Relaxed crystal structures

GdCo2Ga (Pmma), relaxed in r2SCAN:
{"group": "Pmma", "cell": {"a": 4.894, "b": 3.969, "c": 6.831}, "sites": [["Gd", "2e", 0.25, 0, 0.3173], ["Co", "2b", 0, 0.5, 0], ["Co", "2e", 0.25, 0, 0.8932], ["Ga", "2f", 0.25, 0.5, 0.6676]]}
